Relaxed structures: Fm-3m LiCl(100) on Immm CsS(010)

10 cells of LiCl(100) on 3 of CsS(010), with [001] along [10-1]; the film is strained by +4.9% and +0.9% in the plane and −1.6% along its normal. The learned potential PET-MAD placed the film on the substrate, for up to three pairs of terminations. DFT then relaxed up to 6 Å on each side of the interface, with the rest of the substrate held and the rest of the film rigid, and the same atoms of each slab alone.

The interface (80 Cl, 30 Cs, 80 Li and 30 S atoms), relaxed in r2SCAN+rVV10:
220
Lattice="5.1318 8.8855 0 -10.2635 8.8855 0 0 0 50.4" pbc="T T F"
S -2.558 4.446 6.847
S -7.69 13.331 6.847
S -2.558 13.331 6.847
Cs 0.009 2.439 7.777
Cs -5.124 6.444 7.784
Cs 0.008 6.444 7.784
Cs -5.122 11.324 7.777
Cs 0.009 11.324 7.777
Cs -5.124 15.329 7.784
S -2.561 4.436 8.967
S -7.692 13.322 8.967
S -2.561 13.321 8.967
S -5.131 8.881 10.359
S 0.001 8.881 10.359
S -5.131 17.767 10.359
Cs -7.692 6.81 11.471
Cs -2.56 6.81 11.471
Cs 2.572 6.81 11.471
Cs -7.696 10.961 11.467
Cs -2.564 10.961 11.467
Cs 2.568 10.961 11.467
S 0 0 12.476
S -5.132 8.885 12.476
S 0 8.886 12.476
S -2.566 4.443 14.036
S 2.566 4.443 14.036
S -2.566 13.328 14.036
Cs 0 2.35 15.089
Cs -5.132 6.535 15.089
Cs 0 6.535 15.089
Cs -5.132 11.236 15.089
Cs 0 11.236 15.089
Cs -5.132 15.421 15.089
S -2.566 4.443 16.141
S 2.566 4.443 16.141
S -2.566 13.328 16.141
S 0 0 17.701
S -5.132 8.885 17.701
S 0 8.886 17.701
Cs -7.705 6.805 18.699
Cs -2.555 6.794 18.716
Cs 2.569 6.796 18.749
Cs -7.696 10.971 18.709
Cs -2.571 10.972 18.726
Cs 2.577 10.968 18.704
S 0.007 0.014 19.819
S -5.133 8.865 19.817
S -0.001 8.899 19.815
S -2.461 4.388 21.237
S -2.688 13.406 21.243
S -7.671 13.207 21.255
Cs -5.131 6.471 22.398
Cs -0.057 6.553 22.436
Cs 0.083 11.215 22.429
Cs -5.165 11.271 22.414
Cs 0.072 2.401 22.517
Cs -5.054 15.487 22.461
S -2.571 4.474 23.348
S 2.599 4.755 23.314
S -2.49 13.161 23.328
Li -7.39 12.75 25.594
Li -3.563 13.68 25.606
Cl -4.193 8.104 25.83
Cl -0.63 9.04 25.774
Cl -8.665 10.576 25.816
Li -1.232 3.51 25.949
Cl -7.668 7.172 25.921
Cl 2.909 10.015 25.857
Cl -5.114 11.597 25.922
Cl -6.16 15.409 25.94
Cl 0.288 5.542 25.974
Li -1.899 6.748 26.119
Li 1.891 7.602 26.126
Li -2.801 10.312 26.139
Li -5.473 5.826 26.241
Li -6.434 9.388 26.177
Li 0.749 11.231 26.245
Cl -1.482 12.474 26.204
Li -4.685 17.311 26.227
Cl -3.299 4.643 26.302
Li 0.512 5.415 28.417
Li 3.031 9.914 28.44
Li -8.785 10.825 28.418
Li -5.215 11.726 28.445
Cl -7.495 12.993 28.402
Li -6.143 15.155 28.408
Cl -0.808 3.221 28.474
Cl -1.875 6.853 28.548
Li -7.739 7.172 28.512
Cl 1.734 7.688 28.501
Li -4.154 8.119 28.511
Li -0.553 8.982 28.499
Cl -6.459 9.448 28.532
Cl -2.89 10.297 28.536
Cl -3.909 13.887 28.497
Cl -4.91 17.472 28.546
Li -3.103 4.561 28.626
Cl -5.493 5.959 28.606
Cl 0.732 11.153 28.603
Li -1.675 12.57 28.575
Li -0.826 3.23 31.021
Cl -3.135 4.563 31.021
Cl 0.457 5.452 31.021
Li -5.444 5.896 31.021
Li -1.852 6.785 31.021
Cl -7.753 7.229 31.021
Li 1.74 7.673 31.021
Cl -4.161 8.117 31.021
Cl -0.569 9.006 31.021
Li -6.471 9.45 31.021
Cl 3.023 9.894 31.021
Li -2.878 10.339 31.021
Cl -8.78 10.783 31.021
Li 0.714 11.227 31.021
Cl -5.188 11.671 31.021
Cl -1.595 12.56 31.021
Li -7.497 13.004 31.021
Li -3.905 13.893 31.021
Cl -6.214 15.226 31.021
Li -4.931 17.447 31.021
Cl -0.826 3.23 33.521
Li -3.135 4.563 33.521
Li 0.457 5.452 33.521
Cl -5.444 5.896 33.521
Cl -1.852 6.785 33.521
Li -7.753 7.229 33.521
Cl 1.74 7.673 33.521
Li -4.161 8.117 33.521
Li -0.569 9.006 33.521
Cl -6.471 9.45 33.521
Li 3.023 9.894 33.521
Cl -2.878 10.339 33.521
Li -8.78 10.783 33.521
Cl 0.714 11.227 33.521
Li -5.188 11.671 33.521
Li -1.595 12.56 33.521
Cl -7.497 13.004 33.521
Cl -3.905 13.893 33.521
Li -6.214 15.226 33.521
Cl -4.931 17.447 33.521
Li -0.826 3.23 36.022
Cl -3.135 4.563 36.022
Cl 0.457 5.452 36.022
Li -5.444 5.896 36.022
Li -1.852 6.785 36.022
Cl -7.753 7.229 36.022
Li 1.74 7.673 36.022
Cl -4.161 8.117 36.022
Cl -0.569 9.006 36.022
Li -6.471 9.45 36.022
Cl 3.023 9.894 36.022
Li -2.878 10.339 36.022
Cl -8.78 10.783 36.022
Li 0.714 11.227 36.022
Cl -5.188 11.671 36.022
Cl -1.595 12.56 36.022
Li -7.497 13.004 36.022
Li -3.905 13.893 36.022
Cl -6.214 15.226 36.022
Li -4.931 17.447 36.022
Cl -0.826 3.23 38.522
Li -3.135 4.563 38.522
Li 0.457 5.452 38.522
Cl -5.444 5.896 38.522
Cl -1.852 6.785 38.522
Li -7.753 7.229 38.522
Cl 1.74 7.673 38.522
Li -4.161 8.117 38.522
Li -0.569 9.006 38.522
Cl -6.471 9.45 38.522
Li 3.023 9.894 38.522
Cl -2.878 10.339 38.522
Li -8.78 10.783 38.522
Cl 0.714 11.227 38.522
Li -5.188 11.671 38.522
Li -1.595 12.56 38.522
Cl -7.497 13.004 38.522
Cl -3.905 13.893 38.522
Li -6.214 15.226 38.522
Cl -4.931 17.447 38.522
Cl -3.136 4.561 40.995
Cl 0.456 5.449 40.995
Cl -7.755 7.227 40.995
Cl -4.162 8.115 40.995
Cl -0.57 9.004 40.995
Cl 3.022 9.892 40.995
Cl -8.781 10.781 40.995
Cl -5.189 11.669 40.995
Cl -1.597 12.558 40.995
Cl -6.215 15.223 40.995
Li -0.812 3.234 41.059
Li -5.43 5.9 41.059
Li -1.838 6.788 41.059
Li 1.754 7.677 41.059
Li -6.457 9.454 41.059
Li -2.864 10.342 41.059
Li 0.728 11.231 41.059
Li -7.483 13.008 41.059
Li -3.891 13.897 41.059
Li -4.917 17.451 41.059
Li -3.13 4.564 43.391
Li 0.462 5.452 43.391
Li -7.749 7.229 43.391
Li -4.157 8.118 43.391
Li -0.564 9.007 43.391
Li 3.028 9.895 43.391
Li -8.775 10.784 43.391
Li -5.183 11.672 43.391
Li -1.591 12.561 43.391
Li -6.209 15.226 43.391
Cl -0.822 3.227 43.564
Cl -5.441 5.893 43.564
Cl -1.849 6.781 43.564
Cl 1.744 7.67 43.564
Cl -6.467 9.447 43.564
Cl -2.875 10.335 43.564
Cl 0.717 11.224 43.564
Cl -7.494 13.001 43.564
Cl -3.901 13.89 43.564
Cl -4.928 17.444 43.564

The strained slab of Fm-3m LiCl(100) alone (80 Cl and 80 Li atoms), relaxed in r2SCAN+rVV10:
160
Lattice="5.1318 8.8855 0 -10.2635 8.8855 0 0 0 30.72" pbc="T T F"
Cl -3.098 4.542 6.572
Cl 0.477 5.445 6.57
Cl -7.742 7.222 6.57
Cl -4.147 8.097 6.573
Cl -0.557 9 6.574
Cl 3.045 9.88 6.572
Cl -8.747 10.768 6.568
Cl -5.151 11.656 6.569
Cl -1.561 12.554 6.566
Cl -6.191 15.206 6.569
Li -6.506 9.506 6.74
Li -2.911 10.362 6.748
Li -0.899 3.257 6.751
Li -5.544 5.948 6.751
Li -1.913 6.797 6.753
Li 1.668 7.735 6.752
Li 0.667 11.278 6.752
Li -7.582 13.049 6.751
Li -3.994 13.925 6.752
Li -4.95 17.467 6.751
Cl -0.801 3.221 9.137
Li -3.134 4.573 9.065
Li 0.448 5.454 9.069
Cl -5.426 5.886 9.137
Cl -1.835 6.776 9.137
Li -7.759 7.232 9.078
Cl 1.763 7.663 9.136
Li -4.166 8.122 9.069
Li -0.584 9.028 9.071
Cl -6.451 9.442 9.136
Li 3.018 9.903 9.069
Cl -2.859 10.326 9.135
Li -8.773 10.779 9.068
Cl 0.736 11.216 9.137
Li -5.191 11.676 9.06
Li -1.613 12.579 9.06
Cl -7.476 12.996 9.133
Cl -3.877 13.882 9.137
Li -6.244 15.238 9.061
Cl -4.91 17.439 9.137
Li -0.811 3.225 11.612
Cl -3.121 4.558 11.612
Cl 0.471 5.446 11.612
Li -5.43 5.891 11.612
Li -1.838 6.779 11.612
Cl -7.739 7.224 11.612
Li 1.754 7.668 11.612
Cl -4.147 8.112 11.612
Cl -0.555 9.001 11.612
Li -6.456 9.445 11.612
Cl 3.037 9.889 11.612
Li -2.864 10.333 11.612
Cl -8.766 10.778 11.612
Li 0.728 11.222 11.612
Cl -5.173 11.666 11.612
Cl -1.581 12.555 11.612
Li -7.483 12.999 11.612
Li -3.891 13.888 11.612
Cl -6.2 15.221 11.612
Li -4.917 17.442 11.612
Cl -0.811 3.225 14.112
Li -3.121 4.558 14.112
Li 0.471 5.446 14.112
Cl -5.43 5.891 14.112
Cl -1.838 6.779 14.112
Li -7.739 7.224 14.112
Cl 1.754 7.668 14.112
Li -4.147 8.112 14.112
Li -0.555 9.001 14.112
Cl -6.456 9.445 14.112
Li 3.037 9.889 14.112
Cl -2.864 10.333 14.112
Li -8.766 10.778 14.112
Cl 0.728 11.222 14.112
Li -5.173 11.666 14.112
Li -1.581 12.555 14.112
Cl -7.483 12.999 14.112
Cl -3.891 13.888 14.112
Li -6.2 15.221 14.112
Cl -4.917 17.442 14.112
Li -0.811 3.225 16.613
Cl -3.121 4.558 16.613
Cl 0.471 5.446 16.613
Li -5.43 5.891 16.613
Li -1.838 6.779 16.613
Cl -7.739 7.224 16.613
Li 1.754 7.668 16.613
Cl -4.147 8.112 16.613
Cl -0.555 9.001 16.613
Li -6.456 9.445 16.613
Cl 3.037 9.889 16.613
Li -2.864 10.333 16.613
Cl -8.766 10.778 16.613
Li 0.728 11.222 16.613
Cl -5.173 11.666 16.613
Cl -1.581 12.555 16.613
Li -7.483 12.999 16.613
Li -3.891 13.888 16.613
Cl -6.2 15.221 16.613
Li -4.917 17.442 16.613
Cl -0.811 3.225 19.113
Li -3.121 4.558 19.113
Li 0.471 5.446 19.113
Cl -5.43 5.891 19.113
Cl -1.838 6.779 19.113
Li -7.739 7.224 19.113
Cl 1.754 7.668 19.113
Li -4.147 8.112 19.113
Li -0.555 9.001 19.113
Cl -6.456 9.445 19.113
Li 3.037 9.889 19.113
Cl -2.864 10.333 19.113
Li -8.766 10.778 19.113
Cl 0.728 11.222 19.113
Li -5.173 11.666 19.113
Li -1.581 12.555 19.113
Cl -7.483 12.999 19.113
Cl -3.891 13.888 19.113
Li -6.2 15.221 19.113
Cl -4.917 17.442 19.113
Li -0.797 3.229 21.65
Cl -3.122 4.556 21.586
Cl 0.47 5.444 21.586
Li -5.416 5.894 21.65
Li -1.824 6.783 21.65
Cl -7.74 7.221 21.586
Li 1.768 7.671 21.65
Cl -4.148 8.11 21.586
Cl -0.556 8.998 21.586
Li -6.442 9.449 21.65
Cl 3.036 9.887 21.586
Li -2.85 10.337 21.65
Cl -8.767 10.776 21.586
Li 0.742 11.226 21.65
Cl -5.175 11.664 21.586
Cl -1.582 12.553 21.586
Li -7.469 13.003 21.65
Li -3.877 13.891 21.65
Cl -6.201 15.218 21.586
Li -4.903 17.446 21.65
Li -3.116 4.559 23.982
Li 0.476 5.447 23.982
Li -7.735 7.224 23.982
Li -4.143 8.113 23.982
Li -0.55 9.001 23.982
Li 3.042 9.89 23.982
Li -8.761 10.778 23.982
Li -5.169 11.667 23.982
Li -1.577 12.556 23.982
Li -6.195 15.221 23.982
Cl -0.808 3.222 24.154
Cl -5.427 5.888 24.154
Cl -1.835 6.776 24.154
Cl 1.758 7.665 24.154
Cl -6.453 9.442 24.154
Cl -2.861 10.33 24.154
Cl 0.731 11.219 24.154
Cl -7.479 12.996 24.154
Cl -3.887 13.884 24.154
Cl -4.914 17.439 24.154
